Relaxed surfaces of NbBO4 (I41/amd)

Miller indices refer to the conventional cell with roughly a = 6.2 Å, c = 5.5 Å. A slab's termination, or an adsorbate's site, needn't be the most stable one. Unless it was free, the lattice is the bulk crystal's, which may come from another functional.

A (101) slab (6 B, 6 Nb and 24 O atoms), relaxed in r2SCAN+rVV10:
36
Lattice="5.1825 0 0 -1.4458 4.9767 0 0 0 26.0839" pbc="T T F"
O 1.464 0.846 7.413
B 2.511 0.06 7.757
O 3.77 3.006 7.867
O 3.834 0.452 8.036
O 1.058 3.657 8.036
Nb 0.087 1.88 8.459
Nb 2.809 3.728 9.379
O 0.386 0.256 9.762
O 1.731 2.046 9.762
O 4.373 2.553 10.104
O 1.302 4.859 10.427
B 1.581 0.758 10.482
O 3.005 3.581 11.49
B 4.173 2.703 11.551
O 1.424 0.877 11.926
O 4.006 1.442 12.254
O 0.155 3.216 12.254
Nb 1.594 4.64 12.497
Nb 0.453 1.606 13.587
O 1.891 3.03 13.829
O 3.223 4.804 13.829
O 2.069 0.392 14.158
B 3.056 3.542 14.533
O 4.224 2.665 14.594
B 1.911 0.511 15.601
O 0.744 1.387 15.657
O 2.856 3.693 15.979
O 3.106 1.013 16.322
O 0.316 4.2 16.322
Nb 4.42 2.518 16.705
Nb 1.959 4.366 17.625
O 4.84 0.817 18.048
O 0.988 2.589 18.048
O 3.459 3.24 18.217
B 0.981 1.209 18.327
O 2.028 0.423 18.671

A (112) slab (10 B, 10 Nb and 40 O atoms), relaxed in r2SCAN+rVV10:
60
Lattice="5.1825 0 0 0 8.8012 0 0 0 26.2719" pbc="T T F"
O 1.643 4.139 7.425
O 4.235 4.663 7.425
O 4.401 1.921 8.027
O 1.809 6.88 8.027
Nb 3.177 3.442 8.443
Nb 0.585 5.359 8.443
B 0.264 1.428 8.723
B 2.855 7.374 8.723
O 1.566 1.906 8.818
O 4.157 6.895 8.818
O 0.188 0.394 9.685
O 4.693 4.108 9.674
O 2.101 4.694 9.674
O 2.779 8.408 9.685
O 3.322 2.493 10.404
O 0.73 6.308 10.404
Nb 1.911 1.116 10.785
B 4.473 3.289 10.847
B 1.882 5.512 10.847
Nb 4.502 7.685 10.785
O 0.478 2.502 11.228
O 3.07 6.3 11.228
O 3.494 0.299 11.89
O 0.903 8.502 11.89
O 4.298 4.054 12.071
O 1.707 4.748 12.071
O 2.173 1.867 12.731
O 4.764 6.935 12.731
B 3.342 1.079 13.136
Nb 0.751 3.288 13.136
Nb 3.342 5.513 13.136
B 0.751 7.723 13.136
O 4.512 1.867 13.541
O 1.92 6.935 13.541
O 2.386 4.054 14.201
O 4.978 4.748 14.201
O 3.19 0.299 14.382
O 0.599 8.502 14.382
O 1.023 2.502 15.044
O 3.615 6.3 15.044
B 2.211 3.289 15.425
B 4.803 5.512 15.425
Nb 4.773 1.116 15.487
Nb 2.182 7.685 15.487
O 3.363 2.493 15.868
O 0.772 6.308 15.868
O 1.314 0.394 16.587
O 1.992 4.108 16.598
O 4.583 4.694 16.598
O 3.905 8.408 16.587
B 1.238 1.428 17.549
O 5.119 1.906 17.453
O 2.527 6.895 17.453
B 3.829 7.374 17.549
Nb 3.508 3.442 17.829
Nb 0.916 5.359 17.829
O 2.284 1.921 18.245
O 4.875 6.88 18.245
O 5.041 4.139 18.847
O 2.45 4.663 18.847
